Relaxed crystal structures

FeRu2Al3 (Cmmm), relaxed in r2SCAN:
{"group": "Cmmm", "cell": {"a": 4.081, "b": 12.66, "c": 3.062}, "sites": [["Fe", "2a", 0, 0, 0], ["Ru", "4i", 0, 0.3409, 0], ["Al", "4j", 0, 0.1751, 0.5], ["Al", "2c", 0.5, 0, 0.5]]}

FeRu2Al3 (Cmmm), no spin, relaxed in r2SCAN:
{"group": "Cmmm", "cell": {"a": 4.153, "b": 12.453, "c": 2.956}, "sites": [["Fe", "2a", 0, 0, 0], ["Ru", "4i", 0, 0.3354, 0], ["Al", "4j", 0, 0.1632, 0.5], ["Al", "2c", 0.5, 0, 0.5]]}

V2Tc (Cmmm), relaxed in r2SCAN:
{"group": "Cmmm", "cell": {"a": 4.239, "b": 12.688, "c": 2.993}, "sites": [["V", "2a", 0, 0, 0], ["Tc", "4i", 0, 0.3343, 0], ["V", "4j", 0, 0.1665, 0.5], ["V", "2c", 0.5, 0, 0.5]]}

V3TcMn2 (Cmmm), relaxed in r2SCAN:
{"group": "Cmmm", "cell": {"a": 4.215, "b": 12.66, "c": 3.024}, "sites": [["Tc", "2a", 0, 0, 0], ["Mn", "4i", 0, 0.3316, 0], ["V", "4j", 0, 0.1667, 0.5], ["V", "2c", 0.5, 0, 0.5]]}

TiV2CrTc2 (Cmmm), relaxed in r2SCAN:
{"group": "Cmmm", "cell": {"a": 4.315, "b": 12.709, "c": 3.022}, "sites": [["Cr", "2a", 0, 0, 0], ["Tc", "4i", 0, 0.3315, 0], ["V", "4j", 0, 0.1676, 0.5], ["Ti", "2c", 0.5, 0, 0.5]]}

V3Tc2Al (Cmmm), relaxed in r2SCAN:
{"group": "Cmmm", "cell": {"a": 4.251, "b": 12.715, "c": 3.063}, "sites": [["Al", "2a", 0, 0, 0], ["Tc", "4i", 0, 0.3368, 0], ["V", "4j", 0, 0.1718, 0.5], ["V", "2c", 0.5, 0, 0.5]]}

Ti3Tc2Ru (Cmmm), relaxed in r2SCAN:
{"group": "Cmmm", "cell": {"a": 4.358, "b": 13.092, "c": 3.076}, "sites": [["Ru", "2a", 0, 0, 0], ["Tc", "4i", 0, 0.3341, 0], ["Ti", "4j", 0, 0.1668, 0.5], ["Ti", "2c", 0.5, 0, 0.5]]}

V5Ru (Cmmm), relaxed in r2SCAN:
{"group": "Cmmm", "cell": {"a": 4.255, "b": 12.521, "c": 2.966}, "sites": [["V", "2a", 0, 0, 0], ["V", "4i", 0, 0.3328, 0], ["V", "4j", 0, 0.1675, 0.5], ["Ru", "2c", 0.5, 0, 0.5]]}

V2Tc (Cmmm), relaxed in r2SCAN:
{"group": "Cmmm", "cell": {"a": 4.283, "b": 9.005, "c": 4.18}, "sites": [["V", "2a", 0, 0, 0], ["Tc", "4i", 0, 0.3341, 0], ["V", "4j", 0, 0.1674, 0.5], ["V", "2c", 0.5, 0, 0.5]]}

V4TcRu (Cmmm), relaxed in r2SCAN:
{"group": "Cmmm", "cell": {"a": 4.206, "b": 9.021, "c": 4.207}, "sites": [["Tc", "2a", 0, 0, 0], ["V", "4i", 0, 0.333, 0], ["V", "4j", 0, 0.1668, 0.5], ["Ru", "2c", 0.5, 0, 0.5]]}

V2Tc (I4/mmm), relaxed in r2SCAN:
{"group": "I4/mmm", "cell": {"a": 2.989, "c": 9.009}, "sites": [["V", "4e", 0, 0, 0.3347], ["Tc", "2a", 0, 0, 0]]}

V2Tc (P-3m1), relaxed in r2SCAN:
{"group": "P-3m1", "cell": {"a": 4.236, "c": 5.176}, "sites": [["V", "1a", 0, 0, 0], ["V", "1b", 0, 0, 0.5], ["V", "2d", "1/3", "2/3", 0.1652], ["Tc", "2d", "1/3", "2/3", 0.6718]]}
